Relaxed crystal structures

Sr8Ca8Y7Ru8O45(BO3) (P1), relaxed in r2SCAN:
{"group": "P1", "cell": {"a": 11.24, "b": 11.623, "c": 8.05, "alpha": 89.27, "beta": 89.81, "gamma": 89.82}, "sites": [["B", "1a", 0.2742, 0.0385, 0.1621], ["Sr", "1a", 0.011, 0.101, 0.0183], ["Sr", "1a", 0.5027, 0.1073, -0.0076], ["Sr", "1a", 0.0005, 0.6004, -0.0016], ["Sr", "1a", 0.5008, 0.6036, -0.0026], ["Sr", "1a", 0.2475, 0.3836, 0.5071], ["Sr", "1a", 0.7499, 0.3942, 0.5058], ["Sr", "1a", 0.2528, 0.9083, 0.4875], ["Sr", "1a", 0.7435, 0.8972, 0.5021], ["Ca", "1a", 0.4701, 0.153, 0.4705], ["Ca", "1a", 0.9931, 0.156, 0.4845], ["Ca", "1a", 0.4844, 0.6536, 0.5044], ["Ca", "1a", 0.9912, 0.645, 0.515], ["Ca", "1a", 0.2438, 0.3199, 0.0479], ["Ca", "1a", 0.7361, 0.3461, 0.0072], ["Ca", "1a", 0.2344, 0.8335, 0.9781], ["Ca", "1a", 0.7385, 0.8529, -0.0013], ["Y", "1a", 0.7442, 0.1243, 0.2525], ["Y", "1a", 0.2455, 0.6175, 0.2501], ["Y", "1a", 0.7467, 0.62, 0.251], ["Y", "1a", 0.4952, 0.3752, 0.7544], ["Y", "1a", 0.9977, 0.3716, 0.7619], ["Y", "1a", 0.4925, 0.8784, 0.7451], ["Y", "1a", 0.9939, 0.8774, 0.744], ["Ru", "1a", 0.2433, 0.122, 0.7535], ["Ru", "1a", 0.7478, 0.1252, 0.748], ["Ru", "1a", 0.2446, 0.6206, 0.746], ["Ru", "1a", 0.745, 0.6261, 0.7494], ["Ru", "1a", 0.4946, 0.3759, 0.2523], ["Ru", "1a", 0.9942, 0.374, 0.2542], ["Ru", "1a", 0.4909, 0.8709, 0.2369], ["Ru", "1a", -0.0057, 0.8698, 0.2475], ["O", "1a", 0.1171, 0.2247, 0.8232], ["O", "1a", 0.6197, 0.2312, 0.8033], ["O", "1a", 0.1058, 0.7206, 0.786], ["O", "1a", 0.6084, 0.7273, 0.7854], ["O", "1a", 0.3597, 0.2832, 0.293], ["O", "1a", 0.8539, 0.2769, 0.2974], ["O", "1a", 0.3588, 0.7726, 0.2885], ["O", "1a", 0.8587, 0.7828, 0.2877], ["O", "1a", 0.3754, 0.0208, 0.2653], ["O", "1a", 0.9123, 0.0156, 0.2971], ["O", "1a", 0.4112, 0.5205, 0.3039], ["O", "1a", 0.9081, 0.5231, 0.3079], ["O", "1a", 0.1555, 0.4835, 0.8021], ["O", "1a", 0.655, 0.4874, 0.8075], ["O", "1a", 0.1551, 0.9801, 0.7978], ["O", "1a", 0.6545, 0.9837, 0.8032], ["O", "1a", 0.0836, 0.2405, 0.217], ["O", "1a", 0.5904, 0.2369, 0.2021], ["O", "1a", 0.095, 0.7417, 0.1919], ["O", "1a", 0.5939, 0.7445, 0.2], ["O", "1a", 0.3459, 0.2558, 0.7339], ["O", "1a", 0.849, 0.2556, 0.6971], ["O", "1a", 0.3394, 0.7614, 0.6959], ["O", "1a", 0.8441, 0.7601, 0.6925], ["O", "1a", 0.3857, 0.0337, 0.6939], ["O", "1a", 0.8841, 0.0291, 0.6858], ["O", "1a", 0.3887, 0.5329, 0.6995], ["O", "1a", 0.8859, 0.5308, 0.7088], ["O", "1a", 0.1378, 0.4635, 0.2027], ["O", "1a", 0.6418, 0.4676, 0.2024], ["O", "1a", 0.1726, 0.974, 0.1899], ["O", "1a", 0.6278, 0.9721, 0.1952], ["O", "1a", 0.2839, 0.1131, 0.0272], ["O", "1a", 0.7918, 0.1369, 0.9831], ["O", "1a", 0.2849, 0.6401, 0.9804], ["O", "1a", 0.7849, 0.6504, 0.9828], ["O", "1a", 0.032, 0.359, 0.4921], ["O", "1a", 0.5336, 0.3529, 0.4874], ["O", "1a", 0.0413, 0.8544, 0.4756], ["O", "1a", 0.5245, 0.8685, 0.4732], ["O", "1a", 0.1968, 0.1275, 0.5363], ["O", "1a", 0.6868, 0.1128, 0.5185], ["O", "1a", 0.1946, 0.605, 0.5149], ["O", "1a", 0.6928, 0.614, 0.5172], ["O", "1a", 0.4456, 0.3899, 0.021], ["O", "1a", 0.9391, 0.3903, 0.0233], ["O", "1a", 0.4391, 0.8832, 0.0089], ["O", "1a", 0.9498, 0.8887, 0.0145]]}

Sr8Ca8Y7Ru8O45(BO3) (P1), relaxed in HSE06:
{"group": "P1", "cell": {"a": 11.226, "b": 11.593, "c": 8.035, "alpha": 89.3, "beta": 89.82, "gamma": 89.83}, "sites": [["B", "1a", 0.2761, 0.0378, 0.1615], ["Sr", "1a", 0.0108, 0.1011, 0.0182], ["Sr", "1a", 0.5047, 0.1073, -0.0068], ["Sr", "1a", 0.0001, 0.6014, -0.0024], ["Sr", "1a", 0.5003, 0.604, -0.003], ["Sr", "1a", 0.2469, 0.3844, 0.5077], ["Sr", "1a", 0.7502, 0.3936, 0.5067], ["Sr", "1a", 0.2528, 0.907, 0.4861], ["Sr", "1a", 0.7435, 0.8968, 0.5034], ["Ca", "1a", 0.4705, 0.1536, 0.4722], ["Ca", "1a", 0.992, 0.1555, 0.4836], ["Ca", "1a", 0.4847, 0.6518, 0.5046], ["Ca", "1a", 0.9918, 0.643, 0.5167], ["Ca", "1a", 0.2443, 0.3185, 0.0523], ["Ca", "1a", 0.7362, 0.3474, 0.0073], ["Ca", "1a", 0.2353, 0.8343, 0.9772], ["Ca", "1a", 0.7383, 0.8534, -0.0023], ["Y", "1a", 0.7442, 0.1245, 0.2523], ["Y", "1a", 0.2454, 0.6178, 0.2493], ["Y", "1a", 0.7466, 0.6196, 0.251], ["Y", "1a", 0.4948, 0.3749, 0.7548], ["Y", "1a", 0.9979, 0.3711, 0.7627], ["Y", "1a", 0.4924, 0.8782, 0.7444], ["Y", "1a", 0.9941, 0.8775, 0.7438], ["Ru", "1a", 0.2433, 0.1218, 0.7534], ["Ru", "1a", 0.7479, 0.1253, 0.7482], ["Ru", "1a", 0.2445, 0.6211, 0.7455], ["Ru", "1a", 0.7448, 0.6262, 0.7496], ["Ru", "1a", 0.4949, 0.3763, 0.253], ["Ru", "1a", 0.9938, 0.3743, 0.2545], ["Ru", "1a", 0.4918, 0.8702, 0.2369], ["Ru", "1a", -0.0069, 0.869, 0.2475], ["O", "1a", 0.1196, 0.2254, 0.8256], ["O", "1a", 0.6205, 0.2312, 0.8018], ["O", "1a", 0.1069, 0.7212, 0.785], ["O", "1a", 0.6095, 0.7273, 0.7845], ["O", "1a", 0.3609, 0.2845, 0.295], ["O", "1a", 0.8542, 0.2775, 0.2969], ["O", "1a", 0.3603, 0.7726, 0.2868], ["O", "1a", 0.8587, 0.7832, 0.287], ["O", "1a", 0.3768, 0.0193, 0.2651], ["O", "1a", 0.9124, 0.0148, 0.2955], ["O", "1a", 0.4109, 0.5199, 0.3021], ["O", "1a", 0.9075, 0.5223, 0.3075], ["O", "1a", 0.1537, 0.4863, 0.798], ["O", "1a", 0.6542, 0.4888, 0.8066], ["O", "1a", 0.1544, 0.9816, 0.799], ["O", "1a", 0.6541, 0.9849, 0.8019], ["O", "1a", 0.082, 0.2417, 0.2172], ["O", "1a", 0.5905, 0.2377, 0.2043], ["O", "1a", 0.0942, 0.7423, 0.1932], ["O", "1a", 0.594, 0.7448, 0.2002], ["O", "1a", 0.3471, 0.254, 0.7298], ["O", "1a", 0.8494, 0.2547, 0.6988], ["O", "1a", 0.3398, 0.7607, 0.697], ["O", "1a", 0.8443, 0.7592, 0.6941], ["O", "1a", 0.3838, 0.0323, 0.6934], ["O", "1a", 0.8831, 0.0289, 0.6883], ["O", "1a", 0.3872, 0.5326, 0.701], ["O", "1a", 0.8846, 0.5304, 0.7106], ["O", "1a", 0.1367, 0.4635, 0.2046], ["O", "1a", 0.6406, 0.4681, 0.203], ["O", "1a", 0.1742, 0.9744, 0.1893], ["O", "1a", 0.6275, 0.9718, 0.1965], ["O", "1a", 0.2866, 0.1124, 0.0267], ["O", "1a", 0.7906, 0.1366, 0.9825], ["O", "1a", 0.2837, 0.6397, 0.9792], ["O", "1a", 0.784, 0.6496, 0.9822], ["O", "1a", 0.0312, 0.3593, 0.4917], ["O", "1a", 0.5338, 0.3551, 0.4869], ["O", "1a", 0.0402, 0.8553, 0.4743], ["O", "1a", 0.5247, 0.8678, 0.4723], ["O", "1a", 0.1951, 0.1265, 0.5395], ["O", "1a", 0.6894, 0.1132, 0.5194], ["O", "1a", 0.1966, 0.6067, 0.5148], ["O", "1a", 0.6944, 0.6141, 0.5181], ["O", "1a", 0.4468, 0.3887, 0.0223], ["O", "1a", 0.94, 0.3908, 0.0243], ["O", "1a", 0.4418, 0.8824, 0.0095], ["O", "1a", 0.9509, 0.8882, 0.0154]]}

Sr8Ca8Y7BeRu8O48 (P1), relaxed in r2SCAN:
{"group": "P1", "cell": {"a": 11.235, "b": 11.6, "c": 8.041, "alpha": 89.46, "beta": 89.67, "gamma": 89.8}, "sites": [["Be", "1a", 0.2666, 0.0446, 0.1691], ["Sr", "1a", 0.012, 0.0995, 0.0158], ["Sr", "1a", 0.4966, 0.1067, 0.9963], ["Sr", "1a", 0.0009, 0.6032, 0.9982], ["Sr", "1a", 0.5018, 0.6058, 0.9982], ["Sr", "1a", 0.2484, 0.383, 0.5033], ["Sr", "1a", 0.749, 0.3943, 0.5024], ["Sr", "1a", 0.2517, 0.9088, 0.4882], ["Sr", "1a", 0.7461, 0.8967, 0.4984], ["Ca", "1a", 0.4675, 0.1492, 0.4714], ["Ca", "1a", 0.9941, 0.1528, 0.4874], ["Ca", "1a", 0.485, 0.6559, 0.502], ["Ca", "1a", 0.9901, 0.6499, 0.5079], ["Ca", "1a", 0.245, 0.3228, 0.0369], ["Ca", "1a", 0.7352, 0.3464, 0.0046], ["Ca", "1a", 0.2336, 0.8366, 0.9827], ["Ca", "1a", 0.7383, 0.8524, 1.0012], ["Y", "1a", 0.7447, 0.1237, 0.251], ["Y", "1a", 0.2458, 0.6188, 0.2503], ["Y", "1a", 0.7467, 0.6231, 0.2511], ["Y", "1a", 0.4953, 0.3755, 0.7527], ["Y", "1a", 0.9965, 0.3737, 0.759], ["Y", "1a", 0.493, 0.8788, 0.7467], ["Y", "1a", 0.9937, 0.8776, 0.7453], ["Ru", "1a", 0.2432, 0.1238, 0.7554], ["Ru", "1a", 0.7465, 0.1258, 0.7485], ["Ru", "1a", 0.245, 0.6212, 0.7456], ["Ru", "1a", 0.7453, 0.6262, 0.7483], ["Ru", "1a", 0.4949, 0.3751, 0.2508], ["Ru", "1a", 0.995, 0.3736, 0.2522], ["Ru", "1a", 0.49, 0.874, 0.2408], ["Ru", "1a", -0.0006, 0.8729, 0.2471], ["O", "1a", 0.1123, 0.2253, 0.8134], ["O", "1a", 0.6173, 0.2299, 0.8046], ["O", "1a", 0.1069, 0.7216, 0.7869], ["O", "1a", 0.6088, 0.7269, 0.7864], ["O", "1a", 0.3604, 0.2807, 0.2871], ["O", "1a", 0.8558, 0.276, 0.2958], ["O", "1a", 0.3597, 0.7717, 0.2914], ["O", "1a", 0.8623, 0.7793, 0.2894], ["O", "1a", 0.3836, 0.0163, 0.2753], ["O", "1a", 0.9098, 0.0155, 0.2982], ["O", "1a", 0.41, 0.5174, 0.3049], ["O", "1a", 0.9076, 0.5187, 0.3069], ["O", "1a", 0.1559, 0.4834, 0.8029], ["O", "1a", 0.6554, 0.4865, 0.8051], ["O", "1a", 0.1543, 0.981, 0.7959], ["O", "1a", 0.6549, 0.9845, 0.804], ["O", "1a", 0.0849, 0.2425, 0.213], ["O", "1a", 0.592, 0.2389, 0.1989], ["O", "1a", 0.0952, 0.7389, 0.195], ["O", "1a", 0.5944, 0.744, 0.2012], ["O", "1a", 0.3435, 0.2594, 0.7311], ["O", "1a", 0.846, 0.2586, 0.6992], ["O", "1a", 0.3401, 0.761, 0.6956], ["O", "1a", 0.8435, 0.7604, 0.694], ["O", "1a", 0.3859, 0.0349, 0.6978], ["O", "1a", 0.884, 0.0309, 0.6871], ["O", "1a", 0.3884, 0.533, 0.6979], ["O", "1a", 0.8866, 0.532, 0.7051], ["O", "1a", 0.1376, 0.4639, 0.2018], ["O", "1a", 0.6408, 0.4679, 0.2032], ["O", "1a", 0.1527, 0.9677, 0.1966], ["O", "1a", 0.6292, 0.9722, 0.1962], ["O", "1a", 0.2783, 0.1198, 0.0087], ["O", "1a", 0.7924, 0.1381, 0.982], ["O", "1a", 0.2851, 0.6406, 0.9799], ["O", "1a", 0.7845, 0.6476, 0.9819], ["O", "1a", 0.0315, 0.3592, 0.4881], ["O", "1a", 0.5322, 0.3517, 0.485], ["O", "1a", 0.0404, 0.8556, 0.4782], ["O", "1a", 0.5274, 0.8673, 0.4762], ["O", "1a", 0.1987, 0.1271, 0.5336], ["O", "1a", 0.6874, 0.1147, 0.5191], ["O", "1a", 0.1939, 0.605, 0.5156], ["O", "1a", 0.6931, 0.6137, 0.517], ["O", "1a", 0.4471, 0.3911, 0.0198], ["O", "1a", 0.9403, 0.3911, 0.0243], ["O", "1a", 0.4394, 0.883, 0.0109], ["O", "1a", 0.9489, 0.8873, 0.0146]]}

Sr8Ca8Y7Ru8O45(BO3) (P1), relaxed in r2SCAN:
{"group": "P1", "cell": {"a": 8.097, "b": 16.142, "c": 8.049, "alpha": 89.58, "beta": 89.37, "gamma": 88.1}, "sites": [["B", "1a", 0.3177, 0.8828, 0.1627], ["Sr", "1a", 0.1143, 0.0459, 0.0191], ["Sr", "1a", 0.6049, 0.3013, 0.0005], ["Sr", "1a", 0.1027, 0.5506, -0.0045], ["Sr", "1a", 0.6064, 0.8012, 0.9911], ["Sr", "1a", 0.6351, 0.0724, 0.5089], ["Sr", "1a", 0.1483, 0.3208, 0.5045], ["Sr", "1a", 0.6386, 0.5728, 0.4986], ["Sr", "1a", 0.1597, 0.8289, 0.4871], ["Ca", "1a", 0.6228, 0.8405, 0.484], ["Ca", "1a", 0.1496, 0.0825, 0.4888], ["Ca", "1a", 0.6396, 0.3292, 0.5042], ["Ca", "1a", 0.1367, 0.5834, 0.4998], ["Ca", "1a", 0.5666, 0.0427, 0.0417], ["Ca", "1a", 0.0832, 0.3038, 0.0026], ["Ca", "1a", 0.5888, 0.5549, -0.0025], ["Ca", "1a", 0.068, 0.7999, 0.9841], ["Y", "1a", 0.8688, 0.1876, 0.2527], ["Y", "1a", 0.3684, 0.4372, 0.2511], ["Y", "1a", 0.863, 0.689, 0.2499], ["Y", "1a", 0.8721, 0.9425, 0.75], ["Y", "1a", 0.3729, 0.1884, 0.7624], ["Y", "1a", 0.8711, 0.4395, 0.7483], ["Y", "1a", 0.368, 0.6918, 0.7435], ["Ru", "1a", 0.3658, 0.9398, 0.7541], ["Ru", "1a", 0.873, 0.1871, 0.7523], ["Ru", "1a", 0.3701, 0.44, 0.7483], ["Ru", "1a", 0.8649, 0.6903, 0.7414], ["Ru", "1a", 0.8667, 0.9393, 0.2514], ["Ru", "1a", 0.37, 0.1895, 0.2547], ["Ru", "1a", 0.869, 0.4393, 0.2479], ["Ru", "1a", 0.3602, 0.6902, 0.236], ["O", "1a", 0.3453, 0.0543, 0.8227], ["O", "1a", 0.8368, 0.3064, 0.794], ["O", "1a", 0.3316, 0.559, 0.7847], ["O", "1a", 0.8366, 0.8072, 0.793], ["O", "1a", 0.6478, 0.9616, 0.2936], ["O", "1a", 0.1332, 0.2099, 0.2976], ["O", "1a", 0.6337, 0.4611, 0.2882], ["O", "1a", 0.129, 0.7087, 0.2872], ["O", "1a", 0.4009, 0.8227, 0.2655], ["O", "1a", 0.9371, 0.0513, 0.299], ["O", "1a", 0.4262, 0.3075, 0.3084], ["O", "1a", 0.9194, 0.5557, 0.3024], ["O", "1a", 0.6431, 0.1628, 0.8078], ["O", "1a", 0.1395, 0.4149, 0.803], ["O", "1a", 0.6347, 0.664, 0.7999], ["O", "1a", 0.138, 0.9127, 0.8036], ["O", "1a", 0.3309, 0.0778, 0.2153], ["O", "1a", 0.8326, 0.3231, 0.1982], ["O", "1a", 0.3308, 0.5761, 0.2005], ["O", "1a", 0.8334, 0.8237, 0.1958], ["O", "1a", 0.6032, 0.955, 0.7245], ["O", "1a", 0.1067, 0.2067, 0.7039], ["O", "1a", 0.6031, 0.4586, 0.699], ["O", "1a", 0.0984, 0.7093, 0.6898], ["O", "1a", 0.4183, 0.8235, 0.6963], ["O", "1a", 0.9231, 0.072, 0.693], ["O", "1a", 0.4194, 0.3229, 0.7056], ["O", "1a", 0.9141, 0.5732, 0.6915], ["O", "1a", 0.6056, 0.1634, 0.2074], ["O", "1a", 0.1035, 0.4164, 0.1982], ["O", "1a", 0.5962, 0.6718, 0.191], ["O", "1a", 0.1518, 0.9003, 0.1901], ["O", "1a", 0.4031, 0.9161, 0.0288], ["O", "1a", 0.9346, 0.1757, 0.985], ["O", "1a", 0.428, 0.4317, 0.9822], ["O", "1a", 0.9209, 0.6759, 0.9783], ["O", "1a", 0.3919, 0.1634, 0.4934], ["O", "1a", 0.8904, 0.4089, 0.4803], ["O", "1a", 0.3915, 0.6716, 0.4716], ["O", "1a", 0.8941, 0.9076, 0.4822], ["O", "1a", 0.3217, 0.9646, 0.537], ["O", "1a", 0.8052, 0.2072, 0.5192], ["O", "1a", 0.3054, 0.461, 0.5163], ["O", "1a", 0.7911, 0.712, 0.5139], ["O", "1a", 0.8403, 0.9692, 0.0201], ["O", "1a", 0.333, 0.2255, 0.024], ["O", "1a", 0.8322, 0.4728, 0.0143], ["O", "1a", 0.3199, 0.7223, 0.0075]]}

Sr8Ca8Y7Ru8AsO48 (P1), relaxed in r2SCAN:
{"group": "P1", "cell": {"a": 11.284, "b": 11.614, "c": 8.067, "alpha": 89.65, "beta": 89.63, "gamma": 90.05}, "sites": [["As", "1a", 0.2522, 0.0944, 0.224], ["Sr", "1a", -0.0002, 0.1029, 0.0034], ["Sr", "1a", 0.5041, 0.1042, 0.9952], ["Sr", "1a", 0.0007, 0.6031, 0.9992], ["Sr", "1a", 0.5007, 0.6031, 0.9982], ["Sr", "1a", 0.2483, 0.3876, 0.5009], ["Sr", "1a", 0.7501, 0.3957, 0.5028], ["Sr", "1a", 0.252, 0.8964, 0.4981], ["Sr", "1a", 0.7473, 0.8957, 0.5006], ["Ca", "1a", 0.478, 0.1548, 0.4902], ["Ca", "1a", 0.9879, 0.1545, 0.4878], ["Ca", "1a", 0.4862, 0.6507, 0.5023], ["Ca", "1a", 0.9891, 0.649, 0.5069], ["Ca", "1a", 0.2389, 0.3363, 0.0239], ["Ca", "1a", 0.7352, 0.3476, 0.0038], ["Ca", "1a", 0.2382, 0.841, 0.9915], ["Ca", "1a", 0.7378, 0.8495, 0.998], ["Y", "1a", 0.7432, 0.1242, 0.2515], ["Y", "1a", 0.2448, 0.6196, 0.2507], ["Y", "1a", 0.7469, 0.6208, 0.2501], ["Y", "1a", 0.4941, 0.3755, 0.7517], ["Y", "1a", 0.9965, 0.3743, 0.7558], ["Y", "1a", 0.4945, 0.8765, 0.7468], ["Y", "1a", 0.9949, 0.8769, 0.7481], ["Ru", "1a", 0.2421, 0.1212, 0.7515], ["Ru", "1a", 0.7459, 0.1252, 0.7472], ["Ru", "1a", 0.2449, 0.6219, 0.7483], ["Ru", "1a", 0.7457, 0.6256, 0.7489], ["Ru", "1a", 0.4944, 0.3748, 0.2495], ["Ru", "1a", 0.9932, 0.3741, 0.2496], ["Ru", "1a", 0.4941, 0.8703, 0.2414], ["Ru", "1a", -0.0048, 0.873, 0.2484], ["O", "1a", 0.1153, 0.2262, 0.8133], ["O", "1a", 0.6137, 0.2274, 0.7949], ["O", "1a", 0.1086, 0.7228, 0.7885], ["O", "1a", 0.6101, 0.7261, 0.79], ["O", "1a", 0.3604, 0.2808, 0.2911], ["O", "1a", 0.8546, 0.2765, 0.2948], ["O", "1a", 0.3594, 0.7732, 0.2895], ["O", "1a", 0.8607, 0.7795, 0.2901], ["O", "1a", 0.391, 0.0185, 0.2877], ["O", "1a", 0.9087, 0.0165, 0.2975], ["O", "1a", 0.4078, 0.5182, 0.3025], ["O", "1a", 0.9065, 0.5206, 0.3072], ["O", "1a", 0.1565, 0.4826, 0.8056], ["O", "1a", 0.6552, 0.4858, 0.8037], ["O", "1a", 0.155, 0.9804, 0.8089], ["O", "1a", 0.6552, 0.9833, 0.8019], ["O", "1a", 0.0819, 0.242, 0.1974], ["O", "1a", 0.5916, 0.2383, 0.1995], ["O", "1a", 0.0945, 0.7413, 0.1975], ["O", "1a", 0.5944, 0.7415, 0.1984], ["O", "1a", 0.3449, 0.2554, 0.7122], ["O", "1a", 0.8461, 0.2576, 0.698], ["O", "1a", 0.3428, 0.7591, 0.698], ["O", "1a", 0.8443, 0.7604, 0.6959], ["O", "1a", 0.3843, 0.0303, 0.6977], ["O", "1a", 0.8856, 0.0311, 0.6936], ["O", "1a", 0.3871, 0.5318, 0.6989], ["O", "1a", 0.8866, 0.5319, 0.7032], ["O", "1a", 0.1359, 0.4662, 0.2006], ["O", "1a", 0.6394, 0.4687, 0.1993], ["O", "1a", 0.154, 0.9679, 0.192], ["O", "1a", 0.6319, 0.969, 0.1971], ["O", "1a", 0.2875, 0.1283, 0.0116], ["O", "1a", 0.7854, 0.1404, 0.982], ["O", "1a", 0.2852, 0.6416, 0.9816], ["O", "1a", 0.7858, 0.6471, 0.9819], ["O", "1a", 0.0337, 0.3557, 0.4861], ["O", "1a", 0.5349, 0.3555, 0.484], ["O", "1a", 0.0382, 0.857, 0.479], ["O", "1a", 0.5301, 0.8611, 0.4766], ["O", "1a", 0.1873, 0.1124, 0.5381], ["O", "1a", 0.6895, 0.1115, 0.5174], ["O", "1a", 0.1937, 0.6078, 0.5169], ["O", "1a", 0.6935, 0.6142, 0.517], ["O", "1a", 0.4445, 0.3888, 0.0175], ["O", "1a", 0.938, 0.392, 0.0189], ["O", "1a", 0.4433, 0.8847, 0.0129], ["O", "1a", 0.9464, 0.8877, 0.0165]]}

Sr8Ca8Y7Ru8O45(BO3) (P1), relaxed in r2SCAN:
{"group": "P1", "cell": {"a": 11.365, "b": 11.568, "c": 8.082, "alpha": 89.02, "beta": 89.03, "gamma": 90.22}, "sites": [["B", "1a", 0.1966, 0.0058, 1.004], ["Sr", "1a", 0.9804, 0.1221, 0.0053], ["Sr", "1a", 0.5025, 0.1034, 0.0114], ["Sr", "1a", 0.0027, 0.6047, -0.008], ["Sr", "1a", 0.5015, 0.6066, 0.0043], ["Sr", "1a", 0.252, 0.4048, 0.4918], ["Sr", "1a", 0.7512, 0.3944, 0.5002], ["Sr", "1a", 0.257, 0.8885, 0.4878], ["Sr", "1a", 0.745, 0.8935, 0.509], ["Ca", "1a", 0.4929, 0.1527, 0.4967], ["Ca", "1a", 0.9753, 0.1511, 0.4961], ["Ca", "1a", 0.4865, 0.6523, 0.4907], ["Ca", "1a", 0.9958, 0.6549, 0.4996], ["Ca", "1a", 0.234, 0.3636, 0.0063], ["Ca", "1a", 0.7372, 0.3541, 0.0023], ["Ca", "1a", 0.2453, 0.1302, 0.2724], ["Ca", "1a", 0.7263, 0.8481, -0.0004], ["Y", "1a", 0.7433, 0.124, 0.2526], ["Y", "1a", 0.2448, 0.6372, 0.2321], ["Y", "1a", 0.7481, 0.6227, 0.2522], ["Y", "1a", 0.4955, 0.3796, 0.7493], ["Y", "1a", 0.9964, 0.3767, 0.746], ["Y", "1a", 0.4862, 0.8732, 0.7569], ["Y", "1a", 0.9965, 0.8746, 0.7535], ["Ru", "1a", 0.2443, 0.127, 0.7401], ["Ru", "1a", 0.7415, 0.1249, 0.7495], ["Ru", "1a", 0.2453, 0.6243, 0.7382], ["Ru", "1a", 0.747, 0.626, 0.7494], ["Ru", "1a", 0.4942, 0.3763, 0.249], ["Ru", "1a", 0.998, 0.3752, 0.2477], ["Ru", "1a", 0.5001, 0.8753, 0.2548], ["Ru", "1a", 0.9898, 0.8732, 0.2425], ["O", "1a", 0.1186, 0.2262, 0.8111], ["O", "1a", 0.6048, 0.2226, 0.7826], ["O", "1a", 0.1035, 0.716, 0.7643], ["O", "1a", 0.6144, 0.728, 0.7963], ["O", "1a", 0.362, 0.2775, 0.2975], ["O", "1a", 0.8626, 0.2728, 0.2923], ["O", "1a", 0.3695, 0.7704, 0.2989], ["O", "1a", 0.8588, 0.7815, 0.3023], ["O", "1a", 0.411, 0.0145, 0.3065], ["O", "1a", 0.9122, 0.0224, 0.289], ["O", "1a", 0.4037, 0.5173, 0.2896], ["O", "1a", 0.9058, 0.5141, 0.3053], ["O", "1a", 0.1543, 0.48, 0.7895], ["O", "1a", 0.6541, 0.4847, 0.8057], ["O", "1a", 0.1513, 0.984, 0.8492], ["O", "1a", 0.6507, 0.9855, 0.8004], ["O", "1a", 0.0968, 0.2457, 0.1918], ["O", "1a", 0.5924, 0.2392, 0.2079], ["O", "1a", 0.0793, 0.7355, 0.2119], ["O", "1a", 0.5986, 0.7373, 0.209], ["O", "1a", 0.3426, 0.2556, 0.6982], ["O", "1a", 0.8452, 0.2587, 0.7018], ["O", "1a", 0.3468, 0.7537, 0.6845], ["O", "1a", 0.8479, 0.76, 0.6983], ["O", "1a", 0.3764, 0.0281, 0.6883], ["O", "1a", 0.8851, 0.0317, 0.7074], ["O", "1a", 0.3849, 0.528, 0.6875], ["O", "1a", 0.8855, 0.5303, 0.6993], ["O", "1a", 0.1348, 0.4742, 0.1972], ["O", "1a", 0.6373, 0.4694, 0.1981], ["O", "1a", 0.1476, 0.973, 0.1522], ["O", "1a", 0.6435, 0.9673, 0.2097], ["O", "1a", 0.2802, 0.096, 0.9937], ["O", "1a", 0.7722, 0.147, 0.983], ["O", "1a", 0.2837, 0.624, 0.9676], ["O", "1a", 0.7882, 0.6423, 0.983], ["O", "1a", 0.0388, 0.3519, 0.4804], ["O", "1a", 0.5352, 0.3606, 0.4815], ["O", "1a", 0.0394, 0.8699, 0.4753], ["O", "1a", 0.5363, 0.857, 0.4908], ["O", "1a", 0.1769, 0.1034, 0.5339], ["O", "1a", 0.6984, 0.1133, 0.5174], ["O", "1a", 0.1984, 0.6146, 0.5021], ["O", "1a", 0.6956, 0.6131, 0.5205], ["O", "1a", 0.4442, 0.3824, 0.0152], ["O", "1a", 0.9445, 0.3865, 0.0152], ["O", "1a", 0.4681, 0.8862, 0.0236], ["O", "1a", 0.9356, 0.8861, 0.0169]]}
